Monoclinic FrCs2I3Cl6 from first principles

FrCs2I3Cl6 was built from FrICl2 (R-3m; itself a constructed crystal) by replacing 66.7% of the Fr by Cs in an ordered pattern.

Our DFT code relaxed the cell in r2SCAN, with our DFT code's soft PAW datasets, plane waves to 500 eV, Gaussian smearing of 0.02 eV. A copy was also relaxed with the hybrid HSE06 (VASP) and PBEsol (our DFT code).

Computing times, on virtual CPUs of a shared Intel Xeon server
Method | k-points | One run
r2SCAN (our DFT code) | 4×3×4 | 2.4 min on 4 CPUs
PBEsol (our DFT code) | 4×3×4 | 5.7 min on 1 CPU
HSE06 (VASP) | 3×2×3 | not given
One run is the wall time to compute the 12-atom cell from scratch, at fixed geometry with those k-points, plus any analysis of its bands, orbitals and charges, which differs between methods. Semilocal runs correct the energies, forces and stresses of HSE06 (VASP) for a coarse k-mesh, and a single run's time leaves them out.

Spin-orbit coupling is left out of the properties listed below, though the crystal holds I. The formation energy's elemental references include the I2 molecule. The HSE06 k-mesh is coarse, which can put its gap about 0.05 eV off.

The crystal is monoclinic (C2/m). Its primitive cell in POSCAR format:
FrCs2I3Cl6
1.0
-3.1918 5.5283 0
6.384 3.6858 -4.1632
0 -3.6855 -8.3263
Cl I Fr Cs
6 3 1 2
Direct
0.8026 0.9024 0.6051
0.1378 0.564 0.2756
0.4696 0.2389 0.9392
0.5304 0.7611 0.0608
0.8622 0.436 0.7244
0.1974 0.0976 0.3949
0.6665 0.8321 0.333
0 0.5 0
0.3335 0.1679 0.667
0 0 0
0.3331 0.6676 0.6662
0.6669 0.3324 0.3338

At 0 K, r2SCAN finds no imaginary vibration at the zone centre, though the machine-learned potential PET-MAD-S 1.6 finds a vibration that is very soft or unstable.

Method | Band gap (eV) | Formation energy (eV/atom) | Volume per atom (Å³) | Mean static permittivity
r2SCAN | 2.55 | −1.372 | 36.73 | 7.6
HSE06 | 3.55 | −1.198 | 38.24 | n/a
PBEsol | 2.15 | −1.258 | 34.76 | 8.8

In r2SCAN the gap is nearly direct in this ordered cell; the valence edge is mainly I p and Cl p; the conduction edge is mainly I p and Cl p.